Relaxed structures from a DFT study of CH2 adsorbed on bare NiAl(110)

They can include metastable forms and reference structures, such as a clean host or a free molecule. Learned potentials proposed many of the starting structures, and made any amorphous part.

A slab (Al32CH2Ni32), relaxed in rev-vdW-DF2 with the first 32 atoms held:
67
Lattice="11.5225 0 0 -5.7612 8.1476 0 0 0 23.1863" pbc="T T F"
Al 1.441 0 5.04
Al 4.321 0 5.04
Al 7.202 0 5.04
Al 10.082 0 5.04
Ni 0 2.037 5.04
Ni 2.88 2.037 5.04
Ni 5.761 2.037 5.04
Ni 8.641 2.037 5.04
Al -1.441 4.074 5.04
Al 1.441 4.074 5.04
Al 4.321 4.074 5.04
Al 7.202 4.074 5.04
Ni -2.88 6.111 5.04
Ni 0 6.111 5.04
Ni 2.88 6.111 5.04
Ni 5.761 6.111 5.04
Ni 0 0 7.078
Ni 2.88 0 7.078
Ni 5.761 0 7.078
Ni 8.641 0 7.078
Al -1.441 2.037 7.078
Al 1.441 2.037 7.078
Al 4.321 2.037 7.078
Al 7.202 2.037 7.078
Ni -2.88 4.074 7.078
Ni 0 4.074 7.078
Ni 2.88 4.074 7.078
Ni 5.761 4.074 7.078
Al -4.321 6.111 7.078
Al -1.441 6.111 7.078
Al 1.441 6.111 7.078
Al 4.321 6.111 7.078
Al 10.085 0.013 9.11
Ni 0.004 2.045 9.081
Ni 2.902 2.032 9.116
Ni 5.752 2.022 9.08
Ni 8.639 2.046 9.086
Al -1.445 4.08 9.111
Al 1.458 4.073 9.138
Al 4.321 4.066 9.101
Al 7.177 4.069 9.149
Ni -2.893 6.113 9.089
Ni 0.009 6.106 9.098
Ni 2.885 6.093 9.101
Ni 5.752 6.091 9.109
Al -4.329 8.144 9.1
Al -1.44 8.125 9.105
Al 1.45 8.144 9.093
Ni 0.021 0.029 11.041
Ni 2.862 0.01 11.025
Ni 8.623 0.041 11.031
Ni -2.873 4.08 11.042
Ni -0.023 4.077 11.034
Ni 0.032 8.123 11.012
Ni 5.671 4.052 11.135
Ni 2.973 4.184 11.138
Al 4.368 1.946 11.222
Al -1.44 2.047 11.245
Al 7.203 2.046 11.222
Al 1.444 2.067 11.208
Al -1.443 6.122 11.245
Al 7.194 6.108 11.235
Al 4.313 6.235 11.198
Al 1.446 6.118 11.251
C 4.212 3.553 12.541
H 3.872 2.703 13.18
H 4.657 4.239 13.276

A slab (Al32CH2Ni32), relaxed in vdW-DF2 with the first 32 atoms held:
67
Lattice="11.7522 0 0 -5.8761 8.3101 0 0 0 23.6486" pbc="T T F"
Al 1.469 0 5.141
Al 4.407 0 5.141
Al 7.346 0 5.141
Al 10.283 0 5.141
Ni 0 2.078 5.141
Ni 2.938 2.078 5.141
Ni 5.876 2.078 5.141
Ni 8.814 2.078 5.141
Al -1.469 4.155 5.141
Al 1.469 4.155 5.141
Al 4.407 4.155 5.141
Al 7.346 4.155 5.141
Ni -2.938 6.233 5.141
Ni 0 6.233 5.141
Ni 2.938 6.233 5.141
Ni 5.876 6.233 5.141
Ni 0 0 7.219
Ni 2.938 0 7.219
Ni 5.876 0 7.219
Ni 8.814 0 7.219
Al -1.469 2.078 7.219
Al 1.469 2.078 7.219
Al 4.407 2.078 7.219
Al 7.346 2.078 7.219
Ni -2.938 4.155 7.219
Ni 0 4.155 7.219
Ni 2.938 4.155 7.219
Ni 5.876 4.155 7.219
Al -4.407 6.233 7.219
Al -1.469 6.233 7.219
Al 1.469 6.233 7.219
Al 4.407 6.233 7.219
Ni -0.016 2.091 9.229
Ni 8.81 2.075 9.249
Ni -2.938 6.245 9.249
Ni 5.873 6.234 9.24
Al 1.454 0.003 9.28
Al 7.347 0.006 9.29
Al 10.277 0.004 9.298
Ni 2.969 2.062 9.309
Ni 5.839 2.099 9.327
Al -1.473 4.163 9.296
Al 1.488 4.152 9.336
Al 4.39 4.151 9.346
Al 7.373 4.157 9.265
Ni 0.005 6.231 9.262
Ni 2.93 6.209 9.283
Al -1.457 8.305 9.306
Ni 6.012 4.231 11.199
Ni -2.969 8.304 11.228
Ni -0.008 0.02 11.266
Ni 8.809 0.024 11.264
Ni -2.933 4.168 11.274
Ni -0.049 4.155 11.263
Ni 0.035 8.294 11.269
Al 1.421 2.082 11.362
Ni 2.976 4.279 11.425
Al 4.427 6.299 11.44
Al 7.361 2.086 11.464
Al 10.269 2.086 11.478
Al -1.468 6.248 11.474
Al 1.461 6.246 11.482
Al -4.388 6.268 11.485
Al 4.445 1.957 11.673
C 3.715 3.221 13.018
H 4.406 3.811 13.621
H 2.929 2.834 13.671

A slab (Al32CH2Ni32), relaxed in RPBE with the first 32 atoms held:
67
Lattice="11.6665 0 0 -5.8332 8.2494 0 0 0 23.4761" pbc="T T F"
Al 1.459 0 5.104
Al 4.375 0 5.104
Al 7.292 0 5.104
Al 10.208 0 5.104
Ni 0 2.063 5.104
Ni 2.916 2.063 5.104
Ni 5.833 2.063 5.104
Ni 8.749 2.063 5.104
Al -1.459 4.125 5.104
Al 1.459 4.125 5.104
Al 4.375 4.125 5.104
Al 7.292 4.125 5.104
Ni -2.916 6.188 5.104
Ni 0 6.188 5.104
Ni 2.916 6.188 5.104
Ni 5.833 6.188 5.104
Ni 0 0 7.166
Ni 2.916 0 7.166
Ni 5.833 0 7.166
Ni 8.749 0 7.166
Al -1.459 2.063 7.166
Al 1.459 2.063 7.166
Al 4.375 2.063 7.166
Al 7.292 2.063 7.166
Ni -2.916 4.125 7.166
Ni 0 4.125 7.166
Ni 2.916 4.125 7.166
Ni 5.833 4.125 7.166
Al -4.375 6.188 7.166
Al -1.459 6.188 7.166
Al 1.459 6.188 7.166
Al 4.375 6.188 7.166
Al 10.21 0.013 9.228
Ni 5.823 2.046 9.191
Ni 0.004 2.071 9.192
Ni 2.939 2.057 9.226
Ni 8.746 2.071 9.197
Al -1.464 4.131 9.23
Al 4.376 4.117 9.219
Ni -2.93 6.187 9.199
Ni 0.009 6.181 9.209
Ni 2.921 6.166 9.212
Ni 5.824 6.168 9.218
Al -4.383 8.246 9.219
Al -1.458 8.226 9.224
Al 1.467 8.245 9.213
Al 1.476 4.123 9.258
Al 7.266 4.119 9.269
Ni 0.02 0.029 11.191
Ni 2.9 0.011 11.174
Ni 8.73 0.04 11.183
Ni -2.911 4.131 11.193
Ni -0.025 4.128 11.187
Ni 0.029 8.227 11.162
Al 1.461 2.091 11.328
Al 7.291 2.072 11.339
Ni 5.735 4.102 11.295
Ni 3.017 4.23 11.298
Al 4.368 6.31 11.319
Al 4.42 1.981 11.353
Al -1.458 2.072 11.364
Al -1.462 6.198 11.364
Al 1.465 6.194 11.367
Al 7.283 6.185 11.355
C 4.257 3.583 12.709
H 3.924 2.728 13.341
H 4.705 4.271 13.44
